Relaxed surfaces of NbS2Cl2 (C2/m)

Miller indices refer to the conventional cell with roughly a = 6.3 Å, b = 11.1 Å, c = 6.7 Å, beta = 111.1°. A slab's termination, or an adsorbate's site, needn't be the most stable one. Unless it was free, the lattice is the bulk crystal's, which may come from another functional.

A (001) slab (12 Cl, 6 Nb and 12 S atoms), relaxed in r2SCAN+rVV10:
30
Lattice="6.2462 0 0 3.1231 5.5534 0 0 0 31.2974" pbc="T T F"
S 3.662 0 7.361
Cl 5.774 2.3 7.951
Cl 2.651 3.254 7.951
S 2.013 0 8.513
Nb 3.833 1.432 9.393
Nb 6.956 4.122 9.393
S 5.655 0 10.275
Cl 1.89 2.305 10.833
Cl 5.013 3.248 10.833
S 4.006 0 11.426
S 1.298 0 13.617
Cl 3.415 2.305 14.208
Cl 6.539 3.248 14.208
S 5.897 0 14.77
Nb 1.474 1.432 15.649
Nb 4.597 4.121 15.649
S 3.298 0 16.527
Cl 5.779 2.305 17.089
Cl 2.656 3.248 17.089
S 1.65 0 17.68
S 5.188 0 19.872
Cl 7.304 2.305 20.465
Cl 4.181 3.248 20.465
S 3.539 0 21.022
Nb 5.361 1.432 21.904
Nb 8.484 4.122 21.904
S 0.935 0 22.785
Cl 3.42 2.3 23.347
Cl 6.543 3.254 23.347
S 5.532 0 23.936

A (011) slab (20 Cl, 10 Nb and 20 S atoms), relaxed in r2SCAN+rVV10:
50
Lattice="6.2462 0 0 2.3861 12.7304 0 0 0 30.4035" pbc="T T F"
Cl 5.206 4.41 7.655
S 3.746 7.517 8.017
S 2.027 7.038 8.992
Nb 3.785 5.346 9.229
Cl 2.209 3.681 9.591
Cl 5.796 9.334 9.628
Cl 2.673 10.166 10.067
Nb 3.856 7.884 10.487
S 5.681 6.159 10.575
S 6.825 12.501 10.675
S 4.028 5.69 11.66
S 5.168 11.945 11.671
Nb 6.981 10.257 11.755
Cl 1.904 7.968 12.15
Cl 0.289 1.509 12.327
Cl 5.039 8.802 12.606
Cl 3.416 2.317 12.812
Nb 4.598 0.027 13.15
S 2.564 11.082 13.211
S 1.307 4.614 13.436
S 7.167 10.519 14.225
S 5.901 4.052 14.436
Nb 1.472 2.364 14.49
Cl 2.651 0.071 14.835
Cl 3.418 6.325 15.105
Cl 5.776 0.896 15.299
Cl 6.543 7.15 15.568
Nb 1.476 4.857 15.914
S 3.293 3.169 15.968
S 4.413 9.432 16.178
S 1.641 2.607 16.967
S 2.77 8.869 17.193
Nb 4.596 7.194 17.253
Cl 5.778 4.904 17.591
Cl 6.541 11.15 17.798
Cl 2.659 5.712 18.076
Cl 3.43 11.983 18.253
Nb 4.599 9.694 18.649
S 5.166 1.531 18.743
S 6.412 8.007 18.732
S 4.755 7.45 19.729
S 3.514 1.062 19.828
Nb 7.724 12.067 19.916
Cl 2.661 9.786 20.337
Cl 0.739 3.54 20.812
Cl 5.785 10.617 20.776
Nb 5.409 1.875 21.175
S 0.921 0.183 21.412
S 7.834 12.434 22.387
Cl 3.988 2.811 22.748

A (11-2) slab (16 Cl, 8 Nb and 16 S atoms), relaxed in r2SCAN+rVV10:
40
Lattice="6.3714 0 0 1.4175 10.784 0 0 0 29.8137" pbc="T T F"
S 6.538 9.944 8.532
Cl 3.252 9.281 8.727
Cl 4.583 6.345 8.872
S 1.156 7.08 9.973
Nb 5.343 8.305 9.952
S 5.787 10.74 10.239
Cl 1.1 1.101 10.491
Nb 1.511 9.461 10.584
S 2.067 3.882 11.729
Cl 5.099 2.96 11.793
S 6.792 7.562 11.793
Cl 3.677 8.495 11.768
Nb 0.892 2.008 12.881
Cl 7.643 10.401 12.949
S 3.031 0.772 13.076
S 1.252 4.378 13.501
Nb 3.39 3.144 13.707
Cl 4.405 5.538 13.691
Cl 5.552 2.199 14.795
S 2.225 1.261 14.852
Cl 2.038 7.363 15.018
S 5.364 8.301 14.962
Cl 3.185 4.023 16.122
Nb 4.2 6.418 16.107
S 6.337 5.184 16.313
S 4.558 8.79 16.738
Nb 6.697 7.554 16.932
Cl 1.364 9.945 16.865
Cl 3.913 1.067 18.045
S 0.798 2 18.02
Cl 2.491 6.601 18.021
S 5.523 5.68 18.085
Nb 6.079 0.101 19.23
Cl 6.49 8.461 19.322
S 3.22 9.606 19.575
S 6.434 2.482 19.841
Nb 2.247 1.257 19.862
Cl 3.007 3.217 20.942
Cl 4.337 0.281 21.087
S 2.469 10.402 21.282

A (001) slab (16 Cl, 8 Nb and 16 S atoms), relaxed in r2SCAN+rVV10 with the first 14 atoms held:
40
Lattice="6.2462 0 0 3.1231 5.5534 0 0 0 37.5183" pbc="T T F"
S 5.888 0 14.772
Nb 1.474 1.439 15.649
Nb 4.597 4.114 15.649
S 3.307 0 16.525
Cl 5.778 2.305 17.09
Cl 2.655 3.249 17.09
S 1.642 0 17.686
S 5.166 0 19.832
Cl 7.276 2.305 20.428
Cl 4.153 3.249 20.428
S 3.502 0 20.993
Nb 5.334 1.439 21.87
Nb 8.457 4.114 21.87
S 0.92 0 22.746
S 3.658 0 7.374
Cl 5.771 2.299 7.963
Cl 2.648 3.254 7.963
S 2.008 0 8.525
Nb 3.829 1.432 9.406
Nb 6.952 4.122 9.406
S 5.65 0 10.289
Cl 1.885 2.306 10.845
Cl 5.008 3.248 10.845
S 4 0 11.438
S 1.292 0 13.622
Cl 3.414 2.307 14.206
Cl 6.537 3.247 14.206
Cl 3.394 2.307 23.312
Cl 6.517 3.247 23.312
S 5.516 0 23.897
S 2.808 0 26.081
Cl 4.923 2.306 26.673
Cl 8.046 3.248 26.673
S 1.158 0 27.229
Nb 2.979 1.432 28.113
Nb 6.102 4.122 28.113
S 4.8 0 28.993
Cl 7.284 2.299 29.555
Cl 4.161 3.254 29.555
S 3.15 0 30.144
